Relaxed structures: Pnma Ru4Si3(010) on P63/mmc V2AlC(0001)

1 cell of Ru4Si3(010) on 12 of V2AlC(0001), with [100] along [1-100]; the film is strained by +1.0% and −3.6% in the plane and +1.4% along its normal. The learned potential PET-MAD placed the film on the substrate, for up to three pairs of terminations. DFT then relaxed up to 6 Å on each side of the interface, with the rest of the substrate held and the rest of the film rigid, and the same atoms of each slab alone.

The interface (24 Al, 24 C, 48 Ru, 36 Si and 48 V atoms), relaxed in r2SCAN+rVV10:
180
Lattice="0 4.9878 0 -17.2784 0 0 0 0 38.4" pbc="T T F"
Al -14.397 1.667 7.505
Al -11.517 1.667 7.505
Al -8.638 1.667 7.505
Al -5.758 1.667 7.505
Al -2.878 1.667 7.505
Al 0.001 1.667 7.505
Al -15.837 4.161 7.505
Al -12.957 4.161 7.505
Al -10.078 4.161 7.505
Al -7.198 4.161 7.505
Al -4.318 4.161 7.505
Al -1.438 4.161 7.505
V -15.838 0.833 9.71
V -12.958 0.833 9.71
V -10.078 0.833 9.71
V -7.199 0.833 9.71
V -4.319 0.833 9.71
V -1.439 0.833 9.71
V -14.398 3.327 9.71
V -11.518 3.327 9.71
V -8.639 3.327 9.71
V -5.759 3.327 9.71
V -2.879 3.327 9.71
V 0.001 3.327 9.71
C -14.399 0.004 10.833
C -11.519 0.004 10.833
C -8.639 0.004 10.833
C -5.759 0.004 10.833
C -2.88 0.004 10.833
C 0 0.004 10.833
C -15.838 2.497 10.833
C -12.959 2.497 10.833
C -10.079 2.497 10.833
C -7.199 2.497 10.833
C -4.319 2.497 10.833
C -1.44 2.497 10.833
V -14.398 1.665 11.965
V -11.518 1.665 11.965
V -8.639 1.665 11.965
V -5.759 1.665 11.965
V -2.879 1.665 11.965
V 0 1.665 11.965
V -15.838 4.159 11.965
V -12.958 4.159 11.965
V -10.079 4.159 11.965
V -7.199 4.159 11.965
V -4.319 4.159 11.965
V -1.44 4.159 11.965
Al -15.839 0.831 14.114
Al -12.959 0.831 14.114
Al -10.079 0.831 14.114
Al -7.199 0.831 14.114
Al -4.32 0.831 14.114
Al -1.44 0.831 14.114
Al -14.399 3.325 14.114
Al -11.519 3.325 14.114
Al -8.639 3.325 14.114
Al -5.76 3.325 14.114
Al -2.88 3.325 14.114
Al 0 3.325 14.114
V -5.762 1.625 16.283
V -2.881 1.629 16.264
V -14.384 1.7 16.256
V -11.53 1.697 16.264
V -8.632 1.669 16.278
V 0.001 1.663 16.272
V -4.319 4.123 16.264
V -1.438 4.118 16.283
V -15.846 4.163 16.278
V -12.947 4.191 16.264
V -10.094 4.194 16.256
V -7.2 4.157 16.272
C -14.392 0.044 17.337
C -10.087 2.538 17.337
C -11.525 0.028 17.396
C -8.644 0.032 17.387
C -4.326 2.429 17.382
C -15.834 2.526 17.387
C -12.953 2.522 17.396
C -7.207 2.487 17.385
C -1.443 2.462 17.434
C -2.873 4.923 17.382
C -17.271 4.981 17.384
C -5.756 4.956 17.433
V -1.44 0.767 18.495
V -15.816 0.878 18.469
V -12.966 0.852 18.548
V -10.132 0.904 18.492
V -11.512 3.346 18.548
V -5.759 3.261 18.494
V -14.346 3.398 18.492
V -8.662 3.372 18.469
V -7.197 0.837 18.554
V -4.263 0.751 18.561
V -2.936 3.244 18.56
V -0.001 3.332 18.554
Si -9.703 2.417 20.604
Si -14.779 4.91 20.604
Ru -17.191 0.791 20.671
Ru -11.946 1.598 20.655
Ru -5.045 1.665 20.672
Si -2.47 1.702 20.686
Ru -14.821 2.365 20.675
Ru -7.289 3.287 20.672
Ru -12.536 4.091 20.655
Si -4.733 4.197 20.686
Ru -2.157 4.157 20.673
Ru -9.66 4.86 20.677
Si -7.312 0.743 20.919
Si -17.17 3.235 20.919
Si -11.141 0.583 22.716
Ru -13.697 0.715 22.691
Ru -3.344 0.738 22.708
Si -15.985 1.618 22.745
Ru -8.483 1.597 22.733
Si -13.342 3.077 22.716
Ru -10.785 3.21 22.691
Ru -3.859 3.233 22.707
Ru -15.996 4.089 22.733
Si -8.496 4.115 22.746
Si -6.135 2.416 22.767
Ru -1.1 2.408 22.782
Ru -6.1 4.905 22.782
Si -1.067 4.907 22.767
Ru -12.011 1.658 24.741
Ru -14.729 2.484 24.739
Ru -12.472 4.151 24.741
Ru -9.754 4.981 24.738
Si -7.362 0.747 24.787
Ru -17.042 0.782 24.768
Ru -5.083 1.661 24.776
Si -2.587 1.778 24.782
Si -9.751 2.478 24.765
Si -17.117 3.238 24.788
Ru -7.438 3.283 24.768
Ru -2.12 4.151 24.774
Si -4.615 4.274 24.783
Si -14.729 4.969 24.766
Si -11.128 0.625 26.755
Ru -13.708 0.746 26.791
Ru -3.345 0.692 26.791
Si -15.985 1.61 26.785
Ru -8.48 1.568 26.808
Si -6.144 2.394 26.802
Ru -1.097 2.41 26.784
Si -13.36 3.115 26.754
Ru -10.772 3.242 26.788
Ru -3.858 3.187 26.795
Ru -15.996 4.055 26.814
Si -8.501 4.114 26.785
Ru -6.1 4.907 26.786
Si -1.059 4.883 26.798
Ru -11.973 1.691 28.723
Ru -12.508 4.184 28.721
Ru -17.12 0.785 28.787
Ru -5.022 1.621 28.834
Si -2.378 1.702 28.789
Ru -14.743 2.436 28.829
Ru -7.36 3.281 28.784
Ru -2.176 4.117 28.832
Si -4.829 4.194 28.793
Ru -9.737 4.935 28.824
Si -14.747 0.018 28.918
Si -7.342 0.764 28.879
Si -9.732 2.516 28.912
Si -17.139 3.254 28.88
Ru -3.374 0.727 30.734
Ru -3.825 3.223 30.733
Si -10.913 0.785 30.779
Ru -8.54 1.661 30.826
Ru -1.052 2.35 30.788
Si -13.563 3.274 30.778
Ru -15.942 4.145 30.827
Ru -6.159 4.845 30.79
Ru -13.4 0.785 30.862
Si -15.863 1.637 30.889
Si -6.079 2.303 30.913
Ru -11.076 3.288 30.858
Si -8.616 4.14 30.888
Si -1.12 4.798 30.913

The strained slab of Pnma Ru4Si3(010) alone (48 Ru and 36 Si atoms), relaxed in r2SCAN+rVV10:
84
Lattice="0 4.9878 0 -17.2784 0 0 0 0 24" pbc="T T F"
Si -14.639 0.1 6.811
Si -9.847 2.595 6.812
Ru -17.173 0.736 6.943
Si -7.22 0.742 6.906
Ru -4.821 1.586 6.945
Si -17.266 3.232 6.906
Ru -7.312 3.233 6.944
Ru -2.386 4.077 6.945
Ru -9.684 0.046 6.998
Si -2.292 1.584 6.992
Ru -12.102 1.69 7.049
Ru -14.802 2.538 6.997
Si -4.915 4.08 6.993
Ru -12.384 4.184 7.048
Ru -13.716 0.73 8.95
Si -16.003 1.621 8.906
Si -6.102 2.379 8.883
Ru -10.771 3.226 8.95
Si -8.483 4.118 8.908
Si -1.107 4.869 8.882
Si -11.047 0.657 8.979
Ru -3.383 0.687 9.038
Ru -8.433 1.599 9.005
Ru -1.107 2.397 8.967
Si -13.44 3.15 8.979
Ru -3.826 3.181 9.039
Ru -16.053 4.09 9.005
Ru -6.1 4.895 8.967
Ru -17.101 0.812 11.003
Si -7.357 0.759 11.002
Ru -5.084 1.628 10.986
Ru -11.999 1.667 10.976
Si -2.494 1.73 11.023
Ru -14.739 2.47 10.967
Si -9.698 2.469 10.992
Si -17.127 3.25 11.002
Ru -7.384 3.312 11.003
Ru -2.123 4.119 10.985
Ru -12.489 4.16 10.977
Si -4.713 4.226 11.025
Si -14.787 4.96 10.993
Ru -9.749 4.968 10.967
Si -11.131 0.626 12.979
Ru -13.71 0.747 13.015
Ru -3.348 0.694 13.015
Si -15.987 1.611 13.009
Ru -8.483 1.569 13.033
Si -6.146 2.395 13.026
Ru -1.1 2.412 13.008
Si -13.363 3.116 12.979
Ru -10.775 3.243 13.012
Ru -3.86 3.188 13.019
Ru -15.998 4.056 13.038
Si -8.504 4.115 13.01
Ru -6.103 4.909 13.01
Si -1.062 4.884 13.022
Ru -11.975 1.692 14.947
Ru -12.51 4.185 14.945
Ru -17.122 0.786 15.011
Si -2.38 1.703 15.013
Ru -7.362 3.282 15.008
Si -4.831 4.195 15.017
Ru -9.739 4.936 15.049
Si -14.749 0.019 15.142
Si -7.345 0.765 15.103
Ru -5.025 1.622 15.058
Ru -14.745 2.437 15.053
Si -9.734 2.517 15.136
Si -17.141 3.256 15.104
Ru -2.179 4.119 15.056
Ru -3.377 0.728 16.958
Si -10.916 0.786 17.003
Ru -8.543 1.662 17.05
Ru -1.054 2.351 17.012
Ru -3.828 3.224 16.957
Si -13.566 3.275 17.002
Ru -6.161 4.846 17.014
Ru -13.402 0.786 17.086
Si -15.866 1.638 17.113
Si -6.081 2.304 17.137
Ru -11.079 3.289 17.082
Ru -15.944 4.147 17.051
Si -8.619 4.141 17.113
Si -1.122 4.799 17.137
